Relaxed structures: amorphous Si51B27Na22 oxide

A learned potential made each cell by melting and quenching, and DFT then relaxed it at 0 K.

A cell of the glass, with its volume free (B11Na9O61Si20), relaxed in r2SCAN+rVV10:
101
Lattice="11.0045 0 0 0 11.0045 0 0 0 11.0045" pbc="T T T"
O 1.143 2.481 0.279
Si 5.281 2.008 0.527
Si 10.597 2.807 0.495
O 3.653 1.879 0.639
O 7.959 4.438 0.661
Si 6.349 4.835 0.715
Si 2.567 3.137 0.813
Na 7.158 7.722 0.75
O 2.83 9.818 0.928
O 6.1 0.755 1.056
B 6.567 10.384 1.065
O 5.702 3.421 1.19
Na 3.459 5.941 1.576
O 7.927 10.236 1.598
O 5.692 9.512 1.822
O 6.098 5.819 2.043
O 10.322 3.034 2.087
O 2.286 3.65 2.344
Si 2.587 9.422 2.455
O 1.319 8.43 2.609
O 9.255 1.079 2.933
Si 8.727 10.562 2.936
B 9.63 2.355 3.05
O 10.037 9.593 2.971
O 3.796 8.593 3.197
O 2.391 10.841 3.241
B 6.676 5.83 3.281
O 8.006 6.161 3.327
Si 5.234 9.368 3.343
O 3.849 2.184 3.415
B 3.068 3.401 3.561
Na 0.411 4.477 3.555
O 10.399 6.979 3.606
Si 0.03 8.489 3.55
O 3.939 4.599 3.732
Si 3.524 0.731 3.99
O 4.885 10.822 4.053
O 9.426 3.086 4.191
O 6.313 8.555 4.209
O 7.947 10.355 4.35
O 6.03 5.519 4.428
Si 8.995 6.753 4.446
B 4.968 4.652 4.607
O 2.123 3.326 4.716
B 7.421 9.113 4.939
O 7.25 2.982 5.136
O 8.535 8.149 5.061
O 0.466 8.849 5.079
B 8.565 2.746 5.226
O 3.052 0.96 5.544
O 9.348 5.72 5.644
O 4.976 3.916 5.77
Si 2.175 2.285 6.005
O 0.615 1.75 6.178
Na 5.089 0.158 6.323
Na 9.418 10.22 6.282
O 9.091 2.198 6.371
O 7.093 9.445 6.359
Si 6.409 3.473 6.494
Na 2.898 5.027 6.526
O 0.667 6.576 6.539
Si 1.01 8.188 6.457
O 2.572 8.4 6.626
O 4.849 8.762 6.608
Si 10.34 5.675 6.92
B 3.823 7.861 6.985
Si 10.529 2.55 7.055
O 10.819 4.147 7.078
B 6.124 8.853 7.098
O 6.046 2.053 7.288
O 2.636 2.976 7.329
O 7.153 4.471 7.42
O 4.027 6.681 7.523
O 0.112 9.003 7.545
O 9.708 6.274 8.267
Na 6.295 6.163 8.394
O 6.357 8.527 8.438
O 10.427 1.978 8.553
O 5.613 10.979 8.584
Si 6.378 1.409 8.734
O 7.946 1.154 9.017
Si 0.024 9.272 9.158
Na 3.322 2.588 9.263
O 10.008 10.522 9.293
Si 9.486 1.037 9.479
B 9.692 6.829 9.516
Si 5.636 9.6 9.473
Na 3.703 5.947 9.659
O 4.102 9.22 9.722
O 1.488 9.487 9.744
O 10.283 8.003 9.833
O 5.612 2.211 9.908
O 5.846 5.703 10.513
O 8.943 6.238 10.507
Si 2.761 8.857 10.61
O 6.619 9.758 10.714
O 10.157 4.216 10.788
O 3.038 4.286 10.861
O 9.683 1.573 10.983
B 9.004 4.939 10.973
O 2.664 7.345 10.977

A cell of the glass, with its volume free (B10Na8O59Si20), relaxed in r2SCAN+rVV10:
97
Lattice="10.9491 0 0 0 10.9491 0 0 0 10.9491" pbc="T T T"
O 2.613 3.053 0.022
Si 10.245 3.393 0.004
O 1.279 1.013 0.233
B 2.627 1.574 0.25
O 4.591 6.409 0.433
Si 7.429 4.362 0.612
Si 6.045 7.151 0.794
O 7.18 5.92 0.978
O 8.875 9.197 1.022
O 10.574 3.133 1.535
O 3.264 1.47 1.565
Na 3.113 4.656 1.676
O 7.531 3.439 1.946
O 5.909 7.927 2.136
Na 3.603 8.12 2.09
O 0.169 8.312 2.061
O 1.876 6.571 2.427
Si 9.671 9.1 2.439
B 0.671 7.241 2.693
O 10.124 10.654 2.764
Si 3.179 0.599 2.876
O 4.28 10.322 2.946
Si 10.901 3.306 3.109
O 1.784 10.766 3.051
O 1.168 4.344 3.236
Na 7.574 6.821 3.186
Si 7.98 3.198 3.494
B 1.393 5.721 3.646
O 8.953 8.4 3.64
Si 0.36 0.261 3.681
O 0.328 1.879 3.744
O 9.469 3.781 3.743
O 0.171 6.538 3.785
O 7.834 1.651 3.944
O 3.502 1.541 4.177
Si 4.976 9.833 4.324
O 6.973 4.065 4.392
O 6.513 10.339 4.406
O 5.547 6.122 4.48
O 4.686 8.27 4.534
O 2.315 5.805 4.732
O 4.27 3.963 4.904
B 5.544 7.354 5.04
Si 7.07 0.772 5.065
Si 5.723 4.658 5.165
O 0.299 10.563 5.16
Na 9.881 7.498 5.479
Si 4.206 1.201 5.6
O 5.79 1.627 5.64
Si 2.901 4.602 5.593
O 4.239 10.511 5.635
O 1.782 3.464 5.869
O 6.44 7.619 6.02
O 8.054 0.377 6.297
O 8.22 8.96 6.687
O 6.009 4.783 6.752
B 8.739 10.219 6.764
Si 0.526 10.67 6.774
O 3.381 1.709 6.879
O 8.853 3.35 6.948
B 9.123 4.57 6.885
O 9.413 5.801 6.925
B 6.94 8.523 6.902
O 3.446 5.112 7.039
O 0.72 1.337 7.098
Si 1.914 2.407 7.095
O 9.941 10.414 7.348
O 1.576 9.743 7.444
Si 4.832 4.904 7.871
O 6.202 8.941 7.965
Na 3.682 9.409 7.983
Na 9.295 1.595 8.116
O 1.859 3.228 8.46
O 4.843 3.518 8.728
O 4.964 6.193 8.809
Na 9.807 6.079 9.197
Na 1.14 8.881 9.519
Si 6.506 9.371 9.538
O 3.191 8.034 9.728
O 9.922 8.125 9.714
O 7.976 10.039 9.661
B 5.548 3.051 9.806
O 5.272 10.379 9.807
Si 1.943 3.993 9.86
O 2.71 5.396 9.894
Si 3.813 6.62 9.926
B 4.741 0.682 10.057
O 5.636 1.731 10.096
O 3.415 0.823 10.214
O 10.209 1.939 10.223
O 0.377 4.37 10.234
O 6.443 8.028 10.421
Si 9.329 9.393 10.414
O 10.507 10.558 10.381
B 0.078 0.839 10.63
O 6.237 3.94 10.582
O 8.842 4.199 10.747

A cell of the glass, with its volume free (B11Na9O61Si20), relaxed in r2SCAN+rVV10:
101
Lattice="11.1961 0 0 0 11.1961 0 0 0 11.1961" pbc="T T T"
O 2.967 10.427 0.096
O 3.154 2.556 0.513
O 1.906 5.629 0.491
O 6.488 2.645 0.842
O 7.077 4.896 1.108
Si 10.406 3.181 1.154
O 8.812 3.136 1.3
O 6.704 7.239 1.3
O 4.447 8.654 1.415
Na 4.698 4.028 1.497
B 7.428 3.516 1.585
O 10.895 4.678 1.65
Si 3.542 9.991 1.553
B 7.271 6.04 1.776
O 11.143 1.977 1.888
Si 1.061 5.474 1.865
O 4.416 0.014 2.141
Si 5.867 8.308 2.173
O 0.818 6.984 2.421
O 2.219 9.701 2.428
O 6.58 9.765 2.424
O 9.7 7.5 2.582
Na 2.536 2.243 2.654
B 10.997 7.829 2.727
Na 8.884 1.465 2.915
O 2.03 4.671 2.89
O 7.148 3.394 3.011
O 7.902 6.067 2.998
Si 5.746 11.011 3.104
O 6.653 1.097 3.305
O 0.095 9.079 3.277
O 4.378 5.715 3.393
B 1.272 9.778 3.374
O 4.755 2.706 3.527
B 8.845 6.929 3.553
B 6.224 2.517 3.679
O 5.601 7.73 3.655
Si 3.026 5.147 4.094
B 5.249 6.492 4.223
O 5.102 10.467 4.499
O 1.428 10.592 4.48
O 2.32 6.421 4.821
O 8.923 7.15 4.848
Na 7.455 4.785 4.946
O 3.194 3.875 5.051
O 6.269 2.76 5.159
Na 9.814 9.172 5.169
Si 4.594 2.891 5.281
O 5.679 6.137 5.4
Na 6.942 8.11 5.558
O 3.884 1.381 5.652
O 7.958 10.255 5.706
Si 4.509 11.108 5.847
O 1.184 8.519 6.019
Si 1.72 10.056 5.988
Si 1.829 7.028 6.21
O 3.279 10.15 6.345
O 0.679 6.073 6.8
O 4.559 3.399 6.935
O 0.835 10.924 7.018
Si 7.307 10.86 7.001
O 5.646 10.982 7.004
O 3.076 7.179 7.202
O 7.833 1.106 7.514
Na 2.452 2.525 7.462
O 7.479 6.791 7.823
O 9.619 5.835 8.144
B 6.149 6.68 8.112
B 8.798 6.93 8.118
Si 0.021 5.579 8.181
Si 5.237 3.935 8.269
O 0.341 3.984 8.317
O 5.477 5.533 8.254
O 5.39 7.834 8.315
O 7.604 9.786 8.255
O 9.386 8.156 8.363
B 8.915 9.449 8.376
O 9.853 10.451 8.429
O 6.689 3.29 8.478
Si 0.128 11.072 8.467
O 9.194 2.98 8.643
Si 3.798 7.637 8.553
Si 7.801 2.178 8.708
O 0.104 1.44 8.816
O 3.221 9.111 9.027
Na 4.689 10.927 9.085
Si 10.681 2.891 9.179
O 2.97 1.318 9.289
O 0.707 6.335 9.423
O 4.282 3.631 9.539
O 3.351 6.619 9.734
O 0.929 10.343 9.662
O 7.624 1.545 10.196
Si 2.178 9.512 10.216
Si 3.82 2.219 10.306
O 5.293 1.39 10.449
Si 1.903 6.641 10.46
O 10.855 3.14 10.744
B 6.485 1.88 10.941
O 1.646 8.177 10.949
Na 1.303 1.327 11.172

A cell of the glass, with its volume free (B11Na9O61Si20), relaxed in r2SCAN+rVV10:
101
Lattice="11.3557 0 0 0 11.3557 0 0 0 11.3557" pbc="T T T"
Na 1.376 0.264 0.024
O 2.228 5.247 0.04
O 4.299 4.133 0.079
O 10.831 10.125 0.561
O 1.083 7.995 0.749
B 3.329 4.839 0.752
B 6.575 1.031 0.946
O 5.871 2.189 0.958
Na 11.32 5.685 0.978
O 7.786 9.624 1.24
Si 0.102 8.99 1.563
O 7.263 0.699 2.078
O 3.462 5.111 2.079
O 10.251 8.079 2.13
O 9.544 5.754 2.534
B 9.356 7.15 2.499
Si 7.993 10.625 2.486
O 0.899 9.749 2.741
O 8.029 7.264 2.846
O 9.524 11.004 2.8
O 1.158 5.204 2.85
B 8.086 5.821 2.869
B 2.406 5.532 2.964
O 7.242 4.888 3.091
Na 7.635 2.756 3.463
O 9.961 2.188 3.758
O 7.254 10.099 3.818
Na 10.788 4.263 3.914
Si 9.979 0.652 4.039
Na 5.174 5.018 3.952
O 2.982 6.299 4.028
Si 0.779 9.945 4.345
O 0.036 0.01 4.602
O 6.339 0.95 4.919
O 11.28 8.677 4.891
O 2.251 9.995 5.027
Si 7.368 11.075 5.109
O 8.878 0.272 5.218
O 5.58 3.446 5.426
Si 2.51 6.44 5.572
O 0.901 6.372 5.762
O 9.677 6.699 5.778
O 4.79 9.698 5.91
Si 6.061 2.119 6.048
Si 11.094 7.489 5.978
Si 3.2 9.428 6.209
O 3.222 5.194 6.317
O 3.015 7.82 6.273
O 9.194 4.163 6.432
O 7.03 10.261 6.475
B 5.871 9.568 6.723
Na 11.106 0.758 6.812
O 7.528 2.134 6.833
Si 9.057 5.732 6.944
O 7.436 6.005 7.027
O 1.824 0.943 7.291
O 5.216 1.373 7.255
O 11.15 8.128 7.449
Si 8.594 3.103 7.508
O 2.929 10.157 7.643
O 9.983 10.511 7.568
Si 3.772 4.843 7.789
O 5.878 8.776 7.844
B 2.658 0.18 7.91
O 5.317 5.255 7.928
B 6.493 5.929 8.029
Na 8.216 0.222 8.143
O 3.608 3.261 8.115
O 9.681 2.082 8.179
Si 10.114 9.117 8.226
O 9.947 5.859 8.255
O 8.589 8.436 8.367
Si 4.455 1.938 8.551
Na 1.533 2.697 8.683
O 7.924 3.958 8.731
O 2.725 5.534 8.806
Si 7.085 8.259 8.86
O 3.483 0.706 9.006
O 6.678 6.723 9.153
O 11.026 3.932 9.325
B 10.524 5.327 9.478
Na 3.996 9.529 9.639
Si 10.388 2.459 9.681
O 5.426 2.426 9.755
O 10.725 9.17 9.767
O 0.295 6.135 9.936
O 0.136 1.434 10.07
Si 1.893 6.139 10.053
O 6.77 9.154 10.189
Si 8.341 4.13 10.323
O 2.517 7.628 10.263
O 9.419 5.315 10.531
O 8.975 10.62 10.474
O 9.088 2.704 10.675
B 10.208 9.981 10.703
Si 5.614 3.279 11.13
O 6.921 4.236 11.087
Si 7.544 10.217 11.117
O 6.606 0.195 11.198
B 2.056 8.551 11.225
O 2.505 9.776 11.278

A cell of the glass, with its volume free (B10Na8O59Si20), relaxed in r2SCAN+rVV10:
97
Lattice="10.9888 0 0 0 10.9888 0 0 0 10.9888" pbc="T T T"
O 9.075 5.614 0.173
O 4.323 9.492 0.207
O 8.59 3.011 0.544
O 2.346 10.832 0.462
O 5.76 7.191 0.631
Si 2.64 9.171 0.601
O 0.996 8.867 0.967
B 2.527 0.823 1.275
O 6.355 2.557 1.271
O 7.014 10.645 1.463
B 7.676 2.794 1.563
Si 9.151 6.05 1.743
Na 0.967 3.147 1.85
O 2.664 4.603 1.886
O 1.234 6.459 1.929
O 9.866 7.485 1.876
Si 0.458 7.877 2.106
O 3.172 8.642 2.114
O 2.618 1.619 2.222
O 7.612 6.074 2.236
Si 6.275 6.983 2.175
B 2.244 5.671 2.528
Na 4.385 3.247 2.644
O 9.926 4.883 2.58
O 8.094 2.815 2.84
O 6.689 8.416 2.796
Si 6.547 10.022 2.869
O 5.187 6.221 3.072
O 4.993 10.355 3.196
Si 3.743 9.343 3.453
O 0.565 8.509 3.595
O 2.672 6.099 3.778
O 10.707 2.782 3.95
B 7.435 3.348 3.983
O 7.478 10.664 4.002
Si 9.921 4.229 4.082
O 2.582 10.221 4.136
O 0.161 0.032 4.21
O 6.183 3.248 4.31
Si 4.138 6.508 4.33
O 4.165 8.172 4.493
Si 1.088 9.727 4.513
O 8.417 4.116 4.709
Si 10.753 1.438 4.91
O 10.74 5.276 5.013
O 9.216 1.171 5.366
Si 8.177 10.911 5.421
B 0.931 5.33 5.725
Na 6.836 5.616 5.674
O 4.587 5.921 5.707
Na 5.193 2.036 5.918
O 1.667 4.218 5.931
O 1.159 9.179 6.048
O 8.868 9.576 5.994
O 0.817 1.704 6.081
O 1.336 6.518 6.268
O 7.048 0.486 6.483
O 7.148 7.939 6.553
Na 4.974 7.936 6.724
Si 1.797 2.829 6.79
B 8.234 8.613 6.812
O 3.304 2.457 6.968
Si 1.371 7.911 7.033
B 7.582 1.342 7.444
O 7.016 2.569 7.516
Na 4.177 4.645 7.575
O 6.564 5.162 7.829
O 2.83 8.003 7.811
O 0.212 7.916 8.15
O 8.913 8.43 8.052
O 8.633 0.955 8.205
O 0.929 3.162 8.155
B 10.201 8.834 8.298
Si 7.134 3.881 8.507
Na 7.317 7.018 8.741
O 10.517 10.095 8.689
O 8.683 4.032 9.055
B 3.31 8.01 9.1
O 4.696 7.835 9.224
Si 9.647 0.328 9.285
Si 0.654 2.716 9.651
O 3.313 4.261 9.693
O 10.682 1.433 9.781
O 6.285 3.484 9.826
O 6.355 0.849 10.215
O 2.521 8.146 10.205
O 6.734 9.184 10.223
B 3.205 3.111 10.298
O 1.965 2.44 10.539
O 10.876 3.906 10.495
O 8.772 10.791 10.536
Si 9.263 4.119 10.555
Si 5.348 8.426 10.635
Si 5.789 2.284 10.744
Na 2.01 5.659 10.837
O 4.203 2.29 10.863
Si 7.208 10.618 10.858

A cell of the glass, with its volume free (B11Na9O61Si20), relaxed in r2SCAN+rVV10:
101
Lattice="11.0841 0 0 0 11.0841 0 0 0 11.0841" pbc="T T T"
Si 5.797 5.696 0.211
O 7.132 1.773 0.293
B 8.218 6.924 0.428
O 4.578 2.253 0.642
O 3.821 9.776 0.604
Na 1.624 8.843 0.668
O 7.246 6.066 0.909
O 9.492 6.833 0.87
O 9.754 3.239 1.092
Na 1.426 3.065 1.173
O 4.58 5.821 1.204
O 7.383 10.563 1.491
Si 7.356 1.094 1.785
Na 10.807 10.823 1.754
Si 4.154 9.3 2.049
O 10.945 8.616 2.235
O 5.676 8.693 2.248
Si 4.81 2.471 2.284
O 2.855 4.667 2.317
Si 9.774 7.586 2.318
O 8.749 1.476 2.43
B 9.678 2.585 2.398
B 4.257 5.145 2.443
O 3.119 8.106 2.517
O 8.267 8.253 2.545
O 5.161 3.994 2.641
Si 7.101 9.348 2.583
O 6.083 1.544 2.68
O 11.025 1.902 2.687
O 0.585 4.577 2.779
O 3.459 1.94 2.969
B 1.798 5.172 2.994
O 3.944 10.431 3.235
Na 6.991 5.691 3.287
O 9.318 3.631 3.35
O 9.802 6.348 3.446
O 4.439 6.059 3.585
O 1.523 0.471 3.672
Si 10.329 4.838 3.69
Si 3.146 0.59 3.831
B 0.585 1.492 3.809
Si 3.224 7.124 3.798
O 1.845 6.238 3.852
O 7.058 10.076 4.011
O 0.406 2 5.062
O 7.266 6.817 5.168
O 3.385 7.929 5.162
O 10.736 4.562 5.267
O 3.644 0.892 5.352
Si 7.661 9.92 5.49
O 8.73 8.707 5.614
B 8.304 7.357 5.736
O 8.439 0.229 5.772
Si 10.785 3.1 6.007
Na 5.26 6.209 5.979
O 9.327 2.617 6.459
O 3.303 5.152 6.497
Na 1.189 5.677 6.544
O 6.426 9.69 6.503
O 2.431 9.994 6.497
Si 2.808 8.391 6.63
O 9.16 6.671 6.677
Si 3.243 0.262 6.788
Si 8.288 1.432 6.837
O 6.779 2.032 6.834
O 1.566 7.665 7.217
Na 10.654 8.624 7.208
O 0.657 3.335 7.304
O 5.169 4.073 7.435
B 3.779 4.363 7.405
O 4.266 8.343 7.448
O 2.398 1.327 7.628
Si 5.339 9.533 7.667
O 4.51 10.939 7.765
B 8.57 6.362 7.853
Si 6.247 3.04 7.988
O 7.36 6.963 8.149
O 8.584 0.816 8.302
Si 1.818 2.698 8.258
O 3.026 3.735 8.446
O 10.916 0.349 8.527
O 7.535 3.872 8.481
B 9.603 10.904 8.485
O 9.191 5.5 8.736
O 9.291 9.656 8.67
B 8.712 4.251 9.053
O 6.127 9.154 9.055
O 5.649 2.146 9.24
Si 6.711 7.678 9.441
O 1.236 2.258 9.725
O 9.417 3.435 9.857
Si 0.345 0.852 9.989
O 5.575 6.695 10.036
Na 7.746 10.461 10.204
Na 3.374 0.298 10.357
O 7.848 7.896 10.589
O 10.08 1.348 10.809
Si 5.86 2.61 10.769
O 6.066 4.191 10.773
O 1.156 10.951 10.909
B 9.696 2.678 10.955
